Relaxed structures from a DFT study of a single Rh adatom on Rh(111) with Ta in a quarter of its top layer

They can include metastable forms and reference structures, such as a clean host or a free molecule. Learned potentials proposed many of the starting structures, and made any amorphous part.

A clean slab (Rh60Ta4, net moment 5.9 μB), relaxed in r2SCAN+rVV10 with the first 32 atoms held:
64
Lattice="10.7147 0 0 5.3573 9.2792 0 0 0 22.1" pbc="T T F"
Rh 1.339 0.773 2
Rh 4.018 0.773 2
Rh 6.696 0.773 2
Rh 9.375 0.773 2
Rh 2.678 3.093 2
Rh 5.357 3.093 2
Rh 8.036 3.093 2
Rh 10.714 3.093 2
Rh 4.018 5.413 2
Rh 6.696 5.413 2
Rh 9.375 5.413 2
Rh 12.054 5.413 2
Rh 5.357 7.733 2
Rh 8.036 7.733 2
Rh 10.714 7.733 2
Rh 13.393 7.733 2
Rh 2.678 1.546 4.187
Rh 5.357 1.546 4.187
Rh 8.036 1.546 4.187
Rh 10.714 1.546 4.187
Rh 4.018 3.866 4.187
Rh 6.696 3.866 4.187
Rh 9.375 3.866 4.187
Rh 12.054 3.866 4.187
Rh 5.357 6.186 4.187
Rh 8.036 6.186 4.187
Rh 10.714 6.186 4.187
Rh 13.393 6.186 4.187
Rh 6.696 8.506 4.187
Rh 9.375 8.506 4.187
Rh 12.054 8.506 4.187
Rh 14.732 8.506 4.187
Rh 0.007 0.004 6.38
Rh 2.671 0.004 6.38
Rh 5.364 0.004 6.38
Rh 8.029 0.004 6.38
Rh 1.339 2.312 6.38
Rh 4.018 2.32 6.386
Rh 6.696 2.312 6.38
Rh 9.375 2.32 6.386
Rh 2.685 4.644 6.38
Rh 5.35 4.644 6.38
Rh 8.043 4.644 6.38
Rh 10.707 4.644 6.38
Rh 4.018 6.951 6.38
Rh 6.696 6.959 6.386
Rh 9.375 6.951 6.38
Rh 12.054 6.959 6.386
Ta 1.339 0.773 8.511
Rh 4.018 0.79 8.546
Ta 6.696 0.773 8.511
Rh 9.375 0.79 8.546
Rh 2.693 3.085 8.546
Rh 5.343 3.085 8.546
Rh 8.05 3.085 8.546
Rh 10.7 3.085 8.546
Ta 4.018 5.413 8.511
Rh 6.696 5.429 8.546
Ta 9.375 5.413 8.511
Rh 12.054 5.429 8.546
Rh 5.372 7.724 8.546
Rh 8.021 7.724 8.546
Rh 10.729 7.724 8.546
Rh 13.379 7.724 8.546

A clean slab (Rh60Ta4), relaxed in PBEsol with the first 32 atoms held:
64
Lattice="10.692 0 0 5.346 9.2596 0 0 0 22.0534" pbc="T T F"
Rh 1.336 0.772 1.996
Rh 4.009 0.772 1.996
Rh 6.682 0.772 1.996
Rh 9.355 0.772 1.996
Rh 2.673 3.087 1.996
Rh 5.346 3.087 1.996
Rh 8.019 3.087 1.996
Rh 10.692 3.087 1.996
Rh 4.009 5.401 1.996
Rh 6.682 5.401 1.996
Rh 9.355 5.401 1.996
Rh 12.028 5.401 1.996
Rh 5.346 7.716 1.996
Rh 8.019 7.716 1.996
Rh 10.692 7.716 1.996
Rh 13.365 7.716 1.996
Rh 2.673 1.543 4.178
Rh 5.346 1.543 4.178
Rh 8.019 1.543 4.178
Rh 10.692 1.543 4.178
Rh 4.009 3.858 4.178
Rh 6.682 3.858 4.178
Rh 9.355 3.858 4.178
Rh 12.028 3.858 4.178
Rh 5.346 6.173 4.178
Rh 8.019 6.173 4.178
Rh 10.692 6.173 4.178
Rh 13.365 6.173 4.178
Rh 6.682 8.488 4.178
Rh 9.355 8.488 4.178
Rh 12.028 8.488 4.178
Rh 14.701 8.488 4.178
Rh 0.006 0.003 6.362
Rh 2.667 0.003 6.362
Rh 5.352 0.003 6.362
Rh 8.013 0.003 6.362
Rh 1.336 2.308 6.362
Rh 4.009 2.315 6.37
Rh 6.682 2.308 6.362
Rh 9.355 2.315 6.37
Rh 2.679 4.633 6.362
Rh 5.34 4.633 6.362
Rh 8.025 4.633 6.362
Rh 10.686 4.633 6.362
Rh 4.009 6.938 6.362
Rh 6.682 6.945 6.37
Rh 9.355 6.938 6.362
Rh 12.028 6.945 6.37
Ta 1.336 0.772 8.504
Rh 4.009 0.788 8.52
Ta 6.682 0.772 8.504
Rh 9.355 0.788 8.52
Rh 2.687 3.079 8.52
Rh 5.332 3.079 8.52
Rh 8.033 3.079 8.52
Rh 10.678 3.079 8.52
Ta 4.009 5.401 8.504
Rh 6.682 5.417 8.52
Ta 9.355 5.401 8.504
Rh 12.028 5.417 8.52
Rh 5.36 7.708 8.52
Rh 8.005 7.708 8.52
Rh 10.706 7.708 8.52
Rh 13.351 7.708 8.52

A clean slab (Rh60Ta4), relaxed in RPBE with the first 32 atoms held:
64
Lattice="10.9002 0 0 5.4501 9.4399 0 0 0 22.4828" pbc="T T F"
Rh 1.362 0.787 2.035
Rh 4.087 0.787 2.035
Rh 6.812 0.787 2.035
Rh 9.538 0.787 2.035
Rh 2.725 3.147 2.035
Rh 5.45 3.147 2.035
Rh 8.175 3.147 2.035
Rh 10.9 3.147 2.035
Rh 4.087 5.506 2.035
Rh 6.812 5.506 2.035
Rh 9.537 5.506 2.035
Rh 12.262 5.506 2.035
Rh 5.45 7.867 2.035
Rh 8.175 7.867 2.035
Rh 10.9 7.867 2.035
Rh 13.625 7.867 2.035
Rh 2.725 1.573 4.26
Rh 5.45 1.573 4.26
Rh 8.175 1.573 4.26
Rh 10.9 1.573 4.26
Rh 4.087 3.933 4.26
Rh 6.812 3.933 4.26
Rh 9.538 3.933 4.26
Rh 12.263 3.933 4.26
Rh 5.45 6.293 4.26
Rh 8.175 6.293 4.26
Rh 10.9 6.293 4.26
Rh 13.625 6.293 4.26
Rh 6.812 8.653 4.26
Rh 9.538 8.653 4.26
Rh 12.263 8.653 4.26
Rh 14.988 8.653 4.26
Rh 0.007 0.004 6.49
Rh 2.718 0.004 6.49
Rh 5.457 0.004 6.49
Rh 8.168 0.004 6.49
Rh 1.362 2.352 6.49
Rh 4.087 2.36 6.494
Rh 6.812 2.352 6.49
Rh 9.538 2.36 6.494
Rh 2.732 4.724 6.49
Rh 5.443 4.724 6.49
Rh 8.182 4.724 6.49
Rh 10.893 4.724 6.49
Rh 4.087 7.071 6.49
Rh 6.812 7.08 6.494
Rh 9.537 7.071 6.49
Rh 12.262 7.08 6.494
Ta 1.362 0.787 8.63
Ta 6.812 0.787 8.63
Ta 4.087 5.506 8.63
Ta 9.537 5.506 8.63
Rh 4.087 0.803 8.693
Rh 9.538 0.803 8.693
Rh 2.739 3.138 8.693
Rh 5.436 3.138 8.693
Rh 8.189 3.138 8.693
Rh 10.886 3.138 8.693
Rh 6.812 5.523 8.693
Rh 12.263 5.523 8.693
Rh 5.464 7.858 8.693
Rh 8.161 7.858 8.693
Rh 10.914 7.858 8.693
Rh 13.611 7.858 8.693
